Relaxed structures: C2/c Bi2Ti4O11(100) on P-43m Cu3TaS4(100)

2 cells of Bi2Ti4O11(100) on 4 of Cu3TaS4(100), with [010] along [011]; the film is strained by +3.1% and +1.3% in the plane and −1.3% along its normal. The learned potential PET-MAD placed the film on the substrate, for up to three pairs of terminations. DFT then relaxed up to 6 Å on each side of the interface, with the rest of the substrate held and the rest of the film rigid, and the same atoms of each slab alone.

The interface (24 Bi, 48 Cu, 132 O, 64 S, 16 Ta and 48 Ti atoms), relaxed in r2SCAN+rVV10:
332
Lattice="5.4481 5.4481 0 -10.8961 10.8961 0 0 0 60.48" pbc="T T F"
Cu 2.723 2.725 7.444
Cu -2.725 8.173 7.444
S 1.382 1.383 8.607
S -1.34 4.107 8.602
S 4.068 4.066 8.605
S -4.066 6.831 8.607
S 1.344 6.791 8.598
S -1.38 9.514 8.605
S -6.788 9.556 8.602
S -4.105 12.239 8.598
Ta -2.722 2.724 9.786
Ta -8.17 8.172 9.786
Cu 0.003 2.796 9.937
Cu 2.644 5.447 9.937
Cu -2.652 5.451 9.935
Cu 0 8.092 9.938
Cu -5.445 8.243 9.937
Cu -8.1 10.899 9.935
Cu -2.804 10.895 9.937
Cu -5.448 13.54 9.938
Ta 2.726 2.725 9.977
Ta -2.722 8.174 9.977
S 4.035 6.858 11.18
S 1.412 9.481 11.182
S -1.414 12.306 11.18
S -4.036 14.929 11.182
S 1.392 4.053 11.296
S -1.396 6.84 11.297
S -4.056 9.502 11.296
S -6.844 12.288 11.297
Cu 2.724 8.171 12.589
Cu -2.724 13.619 12.589
Cu 2.723 2.724 12.667
Cu -2.725 8.172 12.667
S 1.391 1.391 14.015
S -1.391 4.057 14.015
S 4.057 4.057 14.015
S -4.057 6.839 14.015
S 1.391 6.839 14.015
S -6.839 9.505 14.015
S -1.391 9.505 14.015
S -4.057 12.287 14.015
Ta -2.724 2.724 15.348
Cu 0 2.724 15.348
Ta 2.724 2.724 15.348
Cu -2.724 5.448 15.348
Cu 2.724 5.448 15.348
Ta -8.172 8.172 15.348
Cu -5.448 8.172 15.348
Ta -2.724 8.172 15.348
Cu 0 8.172 15.348
Cu -8.172 10.896 15.348
Cu -2.724 10.896 15.348
Cu -5.448 13.62 15.348
S -1.391 1.391 16.682
S -4.057 4.057 16.682
S 1.391 4.057 16.682
S -6.839 6.839 16.682
S -1.391 6.839 16.682
S -9.505 9.505 16.682
S -4.057 9.505 16.682
S -6.839 12.287 16.682
Cu -2.724 2.724 18.072
Cu 2.724 2.724 18.072
Cu -8.172 8.172 18.072
Cu -2.724 8.172 18.072
S 1.391 1.391 19.463
S -1.391 4.057 19.463
S 4.057 4.057 19.463
S -4.057 6.839 19.463
S 1.391 6.839 19.463
S -6.839 9.505 19.463
S -1.391 9.505 19.463
S -4.057 12.287 19.463
Ta -2.724 2.724 20.796
Cu 0 2.724 20.796
Ta 2.724 2.724 20.796
Cu -2.724 5.448 20.796
Cu 2.724 5.448 20.796
Ta -8.172 8.172 20.796
Cu -5.448 8.172 20.796
Ta -2.724 8.172 20.796
Cu 0 8.172 20.796
Cu -8.172 10.896 20.796
Cu -2.724 10.896 20.796
Cu -5.448 13.62 20.796
S -1.391 1.391 22.13
S -4.057 4.057 22.13
S 1.391 4.057 22.13
S -6.839 6.839 22.13
S -1.391 6.839 22.13
S -9.505 9.505 22.13
S -4.057 9.505 22.13
S -6.839 12.287 22.13
Cu 2.697 8.186 23.502
Cu -8.151 13.607 23.491
Cu -2.72 13.605 23.517
Cu -2.729 8.185 23.59
S -1.482 4.113 24.828
S -9.464 12.274 24.812
S -6.785 14.864 24.833
S 1.368 6.901 24.862
S -6.845 9.484 24.907
S -4.026 12.239 24.897
S -4.077 6.897 25.009
S -1.415 9.494 25.029
Cu 0.007 2.783 25.931
Cu 2.796 5.461 25.953
Ta -2.722 2.743 26.224
Cu -2.71 5.471 26.244
Cu -8.199 10.884 26.181
Cu -5.468 13.502 26.2
Ta -8.172 13.609 26.204
Ta -2.747 13.617 26.242
Cu -0.021 8.083 26.276
Cu -5.472 8.251 26.334
Cu -2.773 10.898 26.336
Ta -2.745 8.184 26.413
S -1.221 1.311 27.213
S 1.28 4.229 27.22
S -6.903 12.237 27.506
S -4.15 14.951 27.502
S -4.071 4.087 27.576
S -1.374 6.783 27.609
S -4.1 9.545 27.66
S -1.474 12.347 27.699
Cu -2.958 13.563 28.89
Cu -2.581 3.495 28.988
O 3.629 3.697 29.616
Bi 1.402 3.387 29.895
O -9.997 11.74 29.947
Bi 4.108 5.925 30.025
O -1.448 3.177 30.387
O 1.627 5.529 30.448
O -3.533 13.623 30.671
O -6.743 10.813 30.833
Bi -6.255 13.581 31.177
Bi -8.88 10.995 31.54
O -8.389 13.203 31.706
O -6.046 15.655 31.766
O -3.935 11.055 32.04
O -6.593 8.318 32.116
Ti -5.649 10.06 32.079
Ti -2.864 12.76 32.102
Ti -1.347 3.098 32.183
O 0.33 4.109 32.196
Ti 1.418 5.779 32.244
O 3.059 6.856 32.185
O -4.255 8.693 32.936
O -1.55 11.419 32.913
O -0.044 1.769 32.966
O -2.4 4.112 33.233
O 0.285 6.871 33.169
O 2.535 4.625 33.287
Ti -5.516 7.227 33.404
Ti -2.826 9.941 33.383
O -3.797 13.643 33.372
Ti 1.417 3.038 33.488
Ti 4.177 5.764 33.48
O -6.438 10.895 33.453
O -4.264 6.016 34.107
O -1.554 8.758 34.097
O -8.444 12.623 34.297
O -5.681 15.423 34.351
Ti -3.08 4.773 34.807
Ti -0.36 7.504 34.752
O -6.149 7.867 34.924
O -3.446 10.604 34.902
O 0.602 3.64 34.973
O 3.49 6.568 34.96
Ti -7.14 11.566 35.017
Ti -4.41 14.281 34.987
O -1.5 5.953 35.189
O 1.205 8.663 35.19
O -8.32 10.008 35.29
O -5.609 12.751 35.306
O 0.891 6.267 36.032
O -1.901 3.62 36.103
O -3.215 13.079 36.142
Ti -0.271 4.766 36.241
Ti 2.453 7.49 36.241
Ti -7.149 8.774 36.239
O -5.942 10.36 36.168
Ti -4.425 11.498 36.239
Bi 0.777 1.492 36.724
Bi 3.501 4.216 36.724
Bi -3.847 7.765 36.719
Bi -1.123 10.489 36.719
O -3.904 5.569 36.79
O -1.179 8.293 36.79
O -7.922 12.442 36.794
O -5.198 15.166 36.794
O 0.792 3.576 37.489
O 3.516 6.3 37.489
O -5.926 7.75 37.488
O -3.202 10.474 37.488
O -0.868 5.41 38.031
O 1.856 8.134 38.031
O -7.767 9.402 38.03
O -5.043 12.126 38.03
O -3.048 7.441 38.716
O -0.324 10.166 38.716
O -9.791 11.589 38.72
O -7.067 14.313 38.72
Bi -3.574 4.774 38.788
Bi -0.85 7.497 38.788
Bi -7.124 12.122 38.797
Bi -4.4 14.846 38.797
Ti 0.194 4.219 39.279
Ti 2.918 6.943 39.279
Ti -6.548 8.384 39.277
Ti -3.824 11.108 39.277
O -0.943 2.66 39.386
O 1.781 5.384 39.386
O -5.012 9.491 39.385
O -2.288 12.215 39.385
O 1.439 3.013 40.246
O 4.163 5.737 40.246
O -5.36 7.116 40.245
O -2.636 9.84 40.245
Ti 0.265 1.496 40.582
Ti 2.989 4.22 40.582
O -0.744 5.199 40.576
O 1.98 7.923 40.576
Ti -3.821 8.304 40.578
O -7.568 9.28 40.577
Ti -1.097 11.028 40.578
O -4.844 12.004 40.577
O -2.541 7.141 41.348
O 0.183 9.865 41.348
O -9.507 11.076 41.353
O -6.783 13.8 41.353
O -0.403 2.131 42.142
O 2.321 4.855 42.142
Ti -1.418 5.844 42.134
Ti 1.306 8.568 42.134
O -4.477 8.946 42.141
Ti -8.226 9.932 42.137
O -1.753 11.67 42.141
Ti -5.503 12.656 42.137
O -2.588 4.317 42.467
O 0.136 7.041 42.467
O -6.686 11.111 42.469
O -3.962 13.835 42.469
O -0.206 4.671 43.334
O 2.518 7.395 43.334
O -7.032 8.736 43.333
O -4.308 11.46 43.333
Ti -1.346 3.117 43.439
Ti 1.378 5.841 43.439
Ti -5.499 9.849 43.437
Ti -2.776 12.573 43.437
Bi 2.426 2.567 43.922
Bi 5.151 5.291 43.922
Bi -4.922 6.116 43.917
Bi -2.198 8.84 43.917
O -2.254 6.644 43.988
O 0.47 9.368 43.988
O -8.996 10.793 43.992
O -6.272 13.517 43.992
O -0.283 1.927 44.686
O 2.441 4.651 44.686
O -4.277 8.825 44.686
O -1.553 11.549 44.686
O -1.943 3.761 45.229
O 0.781 6.485 45.229
O -6.118 10.477 45.228
O -3.394 13.201 45.228
O -4.123 5.792 45.914
O -1.399 8.517 45.914
O -8.142 12.664 45.918
O -5.418 15.388 45.918
Bi -1.924 5.848 45.986
Bi 0.8 8.572 45.986
Bi -8.199 10.473 45.995
Bi -5.475 13.197 45.995
Ti -0.881 2.57 46.476
Ti 1.843 5.294 46.476
Ti -4.898 9.459 46.475
Ti -2.174 12.183 46.475
O 0.706 3.735 46.584
O 3.43 6.459 46.584
O -6.087 7.842 46.583
O -3.363 10.566 46.583
O -3.716 8.19 47.403
O -0.992 10.914 47.403
O 0.299 1.43 47.594
O 3.023 4.154 47.594
O -1.893 3.628 47.698
O 0.831 6.352 47.698
Ti -4.915 6.644 47.703
Ti -2.191 9.368 47.703
O -5.904 10.351 47.801
O -3.18 13.075 47.801
Ti 1.871 2.592 48.024
Ti 4.595 5.316 48.024
O -3.677 5.576 48.499
O -0.953 8.3 48.499
O -7.801 12.21 48.64
O -5.077 14.934 48.64
Ti -2.568 4.269 49.232
Ti 0.156 6.993 49.232
O -5.642 7.376 49.24
O -2.918 10.1 49.24
Ti -6.548 11.017 49.309
Ti -3.824 13.741 49.309
O -1.047 5.494 49.535
O 1.677 8.218 49.535
O 1.254 3.206 49.587
O 3.978 5.93 49.587
O -7.806 9.542 49.797
O -5.082 12.266 49.797
O -1.418 3.146 50.395
O 1.306 5.87 50.395
Ti 0.097 4.331 50.53
Ti 2.821 7.055 50.53
Ti -6.466 8.154 50.602
Ti -3.742 10.878 50.602
O -5.429 9.893 50.66
O -2.705 12.617 50.66
O -3.402 5.031 51.092
O -0.678 7.755 51.092
Bi -3.338 7.253 51.266
Bi -0.613 9.978 51.266
O -5.462 7.306 51.883
O -2.738 10.03 51.883
O -0.234 4.732 52.275
O 2.49 7.456 52.275
Bi -2.971 4.094 52.951
Bi -0.247 6.818 52.951
O -2.388 6.688 53.067
O 0.336 9.412 53.067

The strained slab of C2/c Bi2Ti4O11(100) alone (24 Bi, 132 O and 48 Ti atoms), relaxed in r2SCAN+rVV10:
204
Lattice="5.4481 5.4481 0 -10.8961 10.8961 0 0 0 38.4" pbc="T T F"
O -9.659 11.533 7.515
O -6.935 14.256 7.513
Bi 1.825 3.227 7.593
Bi 4.548 5.951 7.593
O -0.917 2.577 8.278
O 1.807 5.302 8.278
O -6.623 10.944 8.702
O -3.899 13.668 8.702
Bi -8.727 10.985 9.328
Bi -6.003 13.709 9.328
O 2.228 2.309 9.459
O 4.952 5.033 9.459
O -6.628 8.331 9.889
O -3.904 11.055 9.889
Ti -1.252 2.989 10.023
Ti 1.472 5.713 10.023
Ti -5.59 10.073 9.958
Ti -2.866 12.797 9.958
O 0.258 4.177 10.164
O 2.982 6.901 10.165
O -4.263 8.695 10.755
O -1.539 11.419 10.755
O -0.114 1.831 11.022
O -2.424 4.121 10.955
O 2.61 4.555 11.023
O 0.3 6.845 10.955
Ti -5.516 7.22 11.237
Ti -2.792 9.944 11.237
Ti 1.408 3.059 11.326
Ti 4.132 5.783 11.326
O -6.396 10.83 11.344
O -3.672 13.554 11.344
O -4.268 6.017 11.904
O -1.544 8.741 11.904
O -8.367 12.631 12.033
O -5.643 15.355 12.033
Ti -3.042 4.737 12.518
Ti -0.319 7.462 12.518
O -6.159 7.88 12.747
O -3.435 10.604 12.747
O 0.744 3.682 12.872
O 3.468 6.406 12.872
Ti -7.143 11.579 12.867
Ti -4.419 14.303 12.867
O -1.483 5.91 12.974
O 1.242 8.633 12.974
O -8.34 10.038 13.158
O -5.616 12.762 13.158
O -1.861 3.566 13.869
O 0.863 6.29 13.869
O -5.942 10.364 14.021
O -3.218 13.088 14.021
Ti -0.28 4.769 14.08
Ti 2.444 7.494 14.08
Ti -7.158 8.778 14.078
Ti -4.434 11.502 14.078
Bi 0.768 1.495 14.563
Bi 3.492 4.219 14.563
O -3.913 5.572 14.629
Bi -3.856 7.768 14.558
O -1.189 8.297 14.629
Bi -1.132 10.492 14.558
O -7.931 12.445 14.633
O -5.207 15.169 14.633
O 0.782 3.579 15.327
O 3.507 6.303 15.327
O -5.935 7.753 15.327
O -3.211 10.477 15.327
O -0.878 5.414 15.869
O 1.846 8.138 15.869
O -7.776 9.405 15.869
O -5.052 12.129 15.869
Bi -3.583 4.777 16.627
O -3.057 7.445 16.555
Bi -0.859 7.501 16.627
O -0.333 10.169 16.555
O -9.801 11.592 16.559
Bi -7.133 12.125 16.636
O -7.077 14.316 16.559
Bi -4.409 14.849 16.636
Ti 0.185 4.222 17.117
Ti 2.909 6.946 17.117
Ti -6.557 8.387 17.116
Ti -3.833 11.111 17.116
O -0.953 2.663 17.225
O 1.772 5.388 17.225
O -5.022 9.494 17.224
O -2.298 12.218 17.224
O 1.43 3.016 18.085
O 4.154 5.74 18.085
O -5.369 7.119 18.084
O -2.645 9.843 18.084
Ti 0.255 1.499 18.421
Ti 2.979 4.223 18.421
O -0.754 5.203 18.415
O 1.97 7.927 18.415
Ti -3.83 8.308 18.416
O -7.577 9.283 18.416
Ti -1.106 11.032 18.416
O -4.853 12.007 18.416
O -2.55 7.144 19.187
O 0.174 9.868 19.187
O -9.517 11.079 19.192
O -6.793 13.803 19.192
O -0.412 2.134 19.981
O 2.312 4.858 19.981
Ti -1.427 5.847 19.972
Ti 1.297 8.571 19.972
O -4.486 8.949 19.98
Ti -8.236 9.935 19.976
O -1.762 11.673 19.98
Ti -5.512 12.659 19.976
O -2.598 4.32 20.306
O 0.126 7.044 20.306
O -6.695 11.114 20.307
O -3.971 13.838 20.307
O -0.215 4.675 21.173
O 2.509 7.399 21.173
O -7.042 8.739 21.171
O -4.318 11.463 21.171
Ti -1.355 3.12 21.277
Ti 1.369 5.844 21.277
Ti -5.509 9.853 21.276
Ti -2.785 12.577 21.276
Bi 2.417 2.57 21.761
Bi 5.141 5.294 21.761
Bi -4.931 6.119 21.756
O -2.264 6.647 21.827
Bi -2.207 8.843 21.756
O 0.46 9.371 21.827
O -9.006 10.796 21.831
O -6.282 13.52 21.831
O -0.293 1.93 22.525
O 2.432 4.654 22.525
O -4.286 8.828 22.524
O -1.562 11.552 22.524
O -1.953 3.765 23.067
O 0.772 6.489 23.067
O -6.127 10.48 23.067
O -3.403 13.204 23.067
O -4.132 5.796 23.753
Bi -1.934 5.852 23.824
O -1.408 8.52 23.753
Bi 0.79 8.576 23.824
Bi -8.208 10.476 23.834
O -8.152 12.667 23.756
Bi -5.484 13.2 23.834
O -5.428 15.392 23.756
Ti -0.89 2.573 24.315
Ti 1.834 5.297 24.315
Ti -4.908 9.462 24.314
Ti -2.184 12.186 24.314
O 0.697 3.738 24.423
O 3.421 6.462 24.423
O -6.097 7.845 24.422
O -3.373 10.569 24.422
O -3.725 8.193 25.242
O -1.001 10.917 25.242
O 0.29 1.434 25.432
O 3.014 4.158 25.432
O -1.902 3.631 25.537
O 0.822 6.355 25.537
Ti -4.925 6.647 25.542
Ti -2.201 9.371 25.542
O -5.913 10.354 25.64
O -3.189 13.078 25.64
Ti 1.862 2.595 25.862
Ti 4.586 5.319 25.862
O -3.686 5.58 26.337
O -0.962 8.304 26.337
O -7.811 12.213 26.478
O -5.087 14.937 26.478
Ti -2.577 4.272 27.071
Ti 0.147 6.996 27.071
O -5.652 7.379 27.079
O -2.928 10.103 27.079
Ti -6.557 11.02 27.148
Ti -3.833 13.744 27.148
O 1.244 3.209 27.425
O -1.057 5.497 27.374
O 3.968 5.933 27.425
O 1.667 8.221 27.374
O -7.815 9.545 27.636
O -5.091 12.269 27.636
O -1.428 3.149 28.234
O 1.296 5.873 28.234
Ti 0.088 4.334 28.369
Ti 2.812 7.058 28.369
Ti -6.475 8.158 28.44
Ti -3.751 10.882 28.44
O -5.439 9.896 28.499
O -2.715 12.62 28.499
O -3.411 5.034 28.931
O -0.687 7.758 28.931
Bi -3.347 7.257 29.104
Bi -0.623 9.981 29.104
O -5.471 7.31 29.722
O -2.747 10.034 29.722
O -0.243 4.735 30.113
O 2.481 7.459 30.113
Bi -2.98 4.098 30.789
Bi -0.256 6.822 30.789
O -2.397 6.691 30.905
O 0.327 9.415 30.905
